Relaxed structures from a DFT study of S substituting for Si at the (112)[1-10] symmetric tilt grain boundary in C11b MoSi2

They can include metastable forms and reference structures, such as a clean host or a free molecule. Learned potentials proposed many of the starting structures, and made any amorphous part.

A slab (Mo56SSi111), relaxed in r2SCAN with the first 20 atoms held:
168
Lattice="9.056 0 0 4.528 9.0347 0 0 0 40.27" pbc="T T F"
Si 5.659 2.78 17.809
Si 10.187 2.78 17.809
Si 5.659 7.297 17.809
Si 10.187 7.297 17.809
Si 3.395 4.061 18.023
Si 7.923 4.061 18.023
Si 7.923 8.578 18.023
Si 12.451 8.578 18.023
Mo 1.131 0.563 19.155
Mo 5.659 0.563 19.155
Mo 5.659 5.081 19.155
Mo 10.187 5.081 19.155
Si 3.395 4.065 20.284
Si 7.923 4.065 20.284
Si 7.923 8.582 20.284
Si 12.451 8.582 20.284
Si 5.659 2.782 20.499
Si 10.187 2.782 20.499
Si 5.659 7.3 20.499
Si 10.187 7.3 20.499
Si 3.394 2.139 6.498
Si 7.922 2.139 6.498
Si 3.394 6.657 6.498
Si 7.922 6.657 6.498
Mo 5.658 2.809 7.292
Mo 10.186 2.809 7.292
Mo 5.658 7.327 7.292
Mo 10.186 7.327 7.292
Si 3.394 3.994 7.931
Si 7.922 3.994 7.931
Si 7.922 8.511 7.931
Si 12.45 8.511 7.931
Si 1.13 0.598 8.425
Si 5.658 0.598 8.425
Si 5.658 5.115 8.425
Si 10.186 5.115 8.425
Mo 3.394 1.732 9.191
Mo 7.922 1.732 9.191
Mo 3.394 6.25 9.191
Mo 7.922 6.25 9.191
Si 5.658 2.846 9.805
Si 10.186 2.846 9.805
Si 5.658 7.364 9.805
Si 10.186 7.364 9.805
Si 3.394 3.994 10.47
Si 7.922 3.994 10.47
Si 7.922 8.511 10.47
Si 12.45 8.511 10.47
Mo 1.13 0.601 11.131
Mo 5.658 0.601 11.131
Mo 5.658 5.119 11.131
Mo 10.186 5.119 11.131
Si 3.394 1.725 11.763
Si 7.922 1.725 11.763
Si 3.394 6.243 11.763
Si 7.922 6.243 11.763
Si 5.658 2.868 12.448
Si 10.186 2.868 12.448
Si 5.658 7.386 12.448
Si 10.186 7.386 12.448
Mo 3.394 3.997 13.073
Mo 7.922 3.997 13.073
Mo 7.922 8.514 13.073
Mo 12.45 8.514 13.073
Si 1.13 0.598 13.729
Si 5.658 0.598 13.729
Si 5.658 5.115 13.729
Si 10.186 5.115 13.729
Si 3.394 1.743 14.412
Si 7.922 1.743 14.412
Si 3.394 6.261 14.412
Si 7.922 6.261 14.412
Mo 5.658 2.867 15.064
Mo 10.186 2.867 15.064
Mo 5.658 7.384 15.064
Mo 10.186 7.384 15.064
Si 3.394 4.001 15.598
Si 7.922 4.001 15.598
Si 7.922 8.519 15.598
Si 12.45 8.519 15.598
Si 1.131 0.605 16.402
Si 5.659 0.605 16.402
Si 5.659 5.122 16.402
Si 10.187 5.122 16.402
Mo 3.395 1.739 16.955
Mo 7.923 1.739 16.955
Mo 3.395 6.256 16.955
Mo 7.923 6.256 16.955
Mo 3.397 1.741 21.355
Mo 7.925 1.741 21.355
Mo 3.397 6.258 21.355
Mo 7.925 6.258 21.355
Si 1.133 0.605 21.901
Si 5.661 0.605 21.903
Si 5.661 5.123 21.902
Si 10.189 5.123 21.903
Si 3.397 4.002 22.71
Si 7.926 4.002 22.71
Si 7.926 8.519 22.71
Si 12.453 8.519 22.71
Mo 5.662 2.866 23.246
Mo 10.19 2.867 23.245
Mo 5.662 7.384 23.244
Mo 10.19 7.384 23.246
Si 3.399 1.746 23.897
Si 7.926 1.746 23.897
Si 3.399 6.263 23.897
Si 7.926 6.263 23.897
Si 1.135 0.597 24.567
Si 5.663 0.597 24.574
Si 5.663 5.114 24.572
Si 10.191 5.115 24.575
Mo 3.4 3.998 25.239
Mo 7.927 3.998 25.239
Mo 7.927 8.515 25.24
Mo 12.455 8.515 25.24
Si 5.663 2.875 25.861
Si 10.192 2.876 25.86
Si 5.664 7.392 25.859
Si 10.192 7.391 25.861
Si 3.4 1.728 26.546
Si 7.928 1.728 26.546
Si 3.4 6.243 26.548
Si 7.928 6.243 26.548
Mo 1.136 0.608 27.167
Mo 5.664 0.606 27.179
Mo 5.665 5.123 27.172
Mo 10.192 5.122 27.176
Si 3.402 4.002 27.843
Si 7.928 4.002 27.843
Si 7.931 8.516 27.838
Si 12.455 8.516 27.838
Si 5.665 2.849 28.503
Si 10.193 2.859 28.507
Si 5.665 7.364 28.505
Si 10.193 7.366 28.505
Mo 3.407 1.732 29.143
Mo 7.924 1.732 29.144
Mo 3.393 6.243 29.142
Mo 7.938 6.243 29.142
Si 1.138 0.602 29.729
Si 5.666 0.602 29.798
Si 5.666 5.106 29.773
Si 10.194 5.127 29.802
Si 3.397 3.979 30.474
Si 7.936 3.979 30.474
Si 7.928 8.498 30.478
Si 12.46 8.498 30.478
Mo 5.666 7.393 31.001
Mo 10.194 2.849 31.085
Mo 5.666 2.858 31.085
Mo 10.194 7.377 31.087
Si 3.426 6.265 31.84
Si 7.906 6.265 31.838
Si 3.408 1.732 31.852
Si 7.924 1.732 31.852
Si 1.139 0.558 32.22
Si 5.666 0.589 32.347
Si 5.666 5.128 32.32
Si 10.194 5.151 32.355
Mo 3.403 3.952 32.977
Mo 7.93 3.952 32.977
Mo 7.872 8.482 33.009
Mo 12.517 8.482 33.009
Si 10.195 7.733 33.724
Si 5.667 3.297 33.786
Si 10.194 3.318 33.797
S 5.666 8.676 34.242

A slab (Mo56SSi111), relaxed in r2SCAN with the first 20 atoms held:
168
Lattice="9.056 0 0 4.528 9.0347 0 0 0 40.27" pbc="T T F"
Si 5.659 2.78 17.809
Si 10.187 2.78 17.809
Si 5.659 7.297 17.809
Si 10.187 7.297 17.809
Si 3.395 4.061 18.023
Si 7.923 4.061 18.023
Si 7.923 8.578 18.023
Si 12.451 8.578 18.023
Mo 1.131 0.563 19.155
Mo 5.659 0.563 19.155
Mo 5.659 5.081 19.155
Mo 10.187 5.081 19.155
Si 3.395 4.065 20.284
Si 7.923 4.065 20.284
Si 7.923 8.582 20.284
Si 12.451 8.582 20.284
Si 5.659 2.782 20.499
Si 10.187 2.782 20.499
Si 5.659 7.3 20.499
Si 10.187 7.3 20.499
S 9.391 1.496 5.342
Si 7.775 2.009 6.549
Si 3.451 2.156 6.503
Si 3.39 6.631 6.513
Si 7.926 6.598 6.522
Mo 10.219 2.774 7.265
Mo 5.636 2.855 7.305
Mo 5.659 7.325 7.288
Mo 10.185 7.333 7.288
Si 7.914 3.994 7.886
Si 7.926 8.5 7.919
Si 12.449 8.502 7.928
Si 3.355 3.999 7.955
Si 5.635 0.608 8.415
Si 5.665 5.128 8.429
Si 10.176 5.118 8.409
Si 1.147 0.59 8.468
Mo 3.39 1.734 9.191
Mo 7.926 1.735 9.161
Mo 7.925 6.25 9.191
Mo 3.393 6.254 9.197
Si 5.658 2.851 9.807
Si 10.185 2.852 9.821
Si 5.658 7.359 9.807
Si 10.188 7.367 9.802
Si 3.398 3.997 10.48
Si 7.919 4 10.46
Si 7.924 8.511 10.469
Si 12.448 8.513 10.47
Mo 1.129 0.601 11.127
Mo 5.661 0.606 11.125
Mo 5.659 5.12 11.135
Mo 10.186 5.119 11.13
Si 3.394 1.725 11.764
Si 7.923 1.722 11.761
Si 3.393 6.245 11.767
Si 7.924 6.243 11.764
Si 5.66 2.869 12.449
Si 10.186 2.869 12.45
Si 10.186 7.388 12.448
Si 5.659 7.387 12.451
Mo 3.394 3.997 13.075
Mo 7.923 3.996 13.069
Mo 7.923 8.515 13.072
Mo 12.45 8.515 13.073
Si 1.131 0.597 13.731
Si 5.658 0.598 13.727
Si 5.659 5.115 13.731
Si 10.187 5.116 13.73
Si 3.395 1.743 14.413
Si 7.922 1.744 14.412
Si 3.394 6.261 14.413
Si 7.923 6.261 14.412
Mo 5.659 2.867 15.063
Mo 10.186 2.867 15.063
Mo 5.659 7.384 15.064
Mo 10.186 7.384 15.064
Si 3.395 4.002 15.599
Si 7.923 4.001 15.597
Si 7.923 8.518 15.598
Si 12.45 8.519 15.598
Si 1.131 0.605 16.404
Si 5.659 0.605 16.402
Si 5.659 5.122 16.403
Si 10.187 5.122 16.402
Mo 3.395 1.739 16.954
Mo 7.923 1.739 16.954
Mo 3.395 6.256 16.954
Mo 7.923 6.256 16.954
Mo 3.395 1.741 21.354
Mo 7.923 1.741 21.354
Mo 3.395 6.259 21.354
Mo 7.923 6.259 21.354
Si 1.131 0.607 21.904
Si 5.659 0.607 21.904
Si 5.659 5.124 21.904
Si 10.187 5.124 21.903
Si 3.395 4.004 22.709
Si 7.923 4.004 22.709
Si 7.923 8.521 22.71
Si 12.451 8.521 22.71
Mo 5.659 2.868 23.244
Mo 10.187 2.868 23.244
Mo 5.659 7.386 23.244
Mo 10.187 7.385 23.244
Si 3.395 1.748 23.897
Si 7.923 1.748 23.897
Si 3.395 6.265 23.897
Si 7.922 6.265 23.897
Si 1.131 0.6 24.575
Si 5.658 0.6 24.573
Si 5.659 5.118 24.573
Si 10.187 5.118 24.574
Mo 3.395 4.001 25.236
Mo 7.922 4.001 25.236
Mo 7.923 8.517 25.237
Mo 12.45 8.517 25.237
Si 5.658 2.878 25.861
Si 10.186 2.877 25.859
Si 5.658 7.395 25.864
Si 10.186 7.394 25.861
Si 3.395 1.73 26.545
Si 7.922 1.73 26.545
Si 3.395 6.247 26.547
Si 7.921 6.247 26.547
Mo 1.13 0.61 27.172
Mo 5.659 0.608 27.174
Mo 5.659 5.127 27.172
Mo 10.187 5.128 27.173
Si 3.395 4.004 27.84
Si 7.922 4.004 27.84
Si 7.92 8.519 27.839
Si 12.453 8.519 27.839
Si 5.658 2.856 28.502
Si 10.186 2.853 28.492
Si 5.658 7.376 28.518
Si 10.186 7.369 28.502
Mo 3.399 1.733 29.132
Mo 7.918 1.733 29.132
Mo 3.392 6.249 29.139
Mo 7.925 6.249 29.139
Si 1.131 0.618 29.818
Si 5.659 0.605 29.789
Si 5.659 5.122 29.788
Si 10.187 5.127 29.8
Si 3.394 3.982 30.468
Si 7.923 3.982 30.468
Si 7.92 8.499 30.465
Si 12.453 8.499 30.465
Mo 5.659 2.865 31.077
Mo 10.187 2.865 31.052
Mo 5.659 7.39 31.051
Mo 10.187 7.375 31.077
Si 3.363 1.724 31.835
Si 7.954 1.724 31.835
Si 3.406 6.258 31.848
Si 7.911 6.258 31.847
Si 5.659 0.594 32.315
Si 5.658 5.136 32.336
Si 1.131 0.548 32.411
Si 10.187 5.109 32.367
Mo 3.386 3.929 32.973
Mo 7.931 3.929 32.973
Mo 7.941 8.493 32.959
Mo 12.432 8.494 32.959
Si 10.186 3.084 33.668
Si 10.186 7.754 33.742
Si 5.658 3.28 33.766
